Relaxed structures: β-Al0.25Ga1.75O3/β-Al1.25Ga0.75O3 on β-AlGaO3(001)

Each layer is strained to the substrate's lattice, and an alloy is one ordered cell. In a superlattice, the layers' middles were held while the interfaces relaxed.

A superlattice of the two layers (Al15Ga25O60), relaxed in r2SCAN:
100
Lattice="12.031 0 0 0 2.974 0 5.0478 0 27.9279" pbc="T T T"
O 1.869 0 0.639
O 7.831 1.487 0.68
Ga 10.607 0 1.123
Ga 4.651 1.487 1.15
O 5.667 0 1.459
O 11.614 1.487 1.457
Al 7.477 0 1.804
Ga 1.474 1.487 1.808
O 9.293 0 2.444
O 3.358 1.487 2.491
O 7.294 1.487 3.138
O 1.305 0 3.194
Ga 9.153 1.487 3.848
Ga 3.189 0 3.891
O 11.028 1.487 4.224
O 5.064 0 4.253
Ga 12.047 0 4.523
Ga 6.077 1.487 4.56
O 8.734 0 5.024
O 2.782 1.487 5.059
O 12.504 0 6.292
O 6.457 1.487 6.356
Ga 9.21 0 6.794
Ga 3.27 1.487 6.827
O 4.286 0 7.123
O 10.223 1.487 7.097
Al 6.095 0 7.472
Ga 12.117 1.487 7.461
O 7.908 0 8.121
O 1.968 1.487 8.158
O 5.907 1.487 8.808
O 11.944 0 8.853
Ga 7.766 1.487 9.52
Ga 1.798 0 9.558
O 3.676 0 9.919
O 9.643 1.487 9.889
Ga 10.656 0 10.187
Ga 4.693 1.487 10.233
O 7.344 0 10.698
O 13.435 1.487 10.735
O 11.123 0 11.951
O 5.087 1.487 12.031
Ga 7.806 0 12.478
Ga 13.92 1.487 12.503
O 8.838 1.487 12.746
O 2.92 0 12.8
Al 4.739 0 13.148
Ga 10.73 1.487 13.109
O 6.523 0 13.832
O 12.607 1.487 13.83
O 10.589 0 14.519
O 4.571 1.487 14.51
Al 12.407 0 15.165
Al 6.372 1.487 15.198
O 14.23 0 15.488
O 8.208 1.487 15.45
Ga 9.219 0 15.783
Ga 3.218 1.487 15.793
O 6.089 0 16.338
O 12.071 1.487 16.279
O 9.621 0 17.564
O 3.663 1.487 17.563
Al 6.498 0 18.06
Ga 12.511 1.487 18.053
O 7.437 1.487 18.336
O 13.544 0 18.361
Al 15.389 0 18.671
Al 9.297 1.487 18.671
O 5.179 0 19.302
O 11.136 1.487 19.327
O 9.163 0 20.01
O 15.224 1.487 20.028
Al 10.981 0 20.668
Al 4.99 1.487 20.699
O 12.813 0 20.988
O 6.812 1.487 20.989
Ga 7.822 0 21.303
Ga 13.843 1.487 21.292
O 4.696 0 21.834
O 10.65 1.487 21.784
O 8.226 0 23.077
O 14.286 1.487 23.062
Al 5.092 0 23.56
Ga 11.103 1.487 23.558
O 6.028 1.487 23.849
O 12.132 0 23.855
Al 13.965 0 24.169
Al 7.896 1.487 24.18
O 15.803 0 24.794
O 9.734 1.487 24.836
O 7.758 0 25.519
O 13.804 1.487 25.512
Al 9.59 0 26.186
Al 15.607 1.487 26.16
O 11.427 0 26.506
O 5.393 1.487 26.524
Ga 6.419 0 26.814
Ga 12.457 1.487 26.825
O 15.261 0 27.266
O 9.264 1.487 27.296
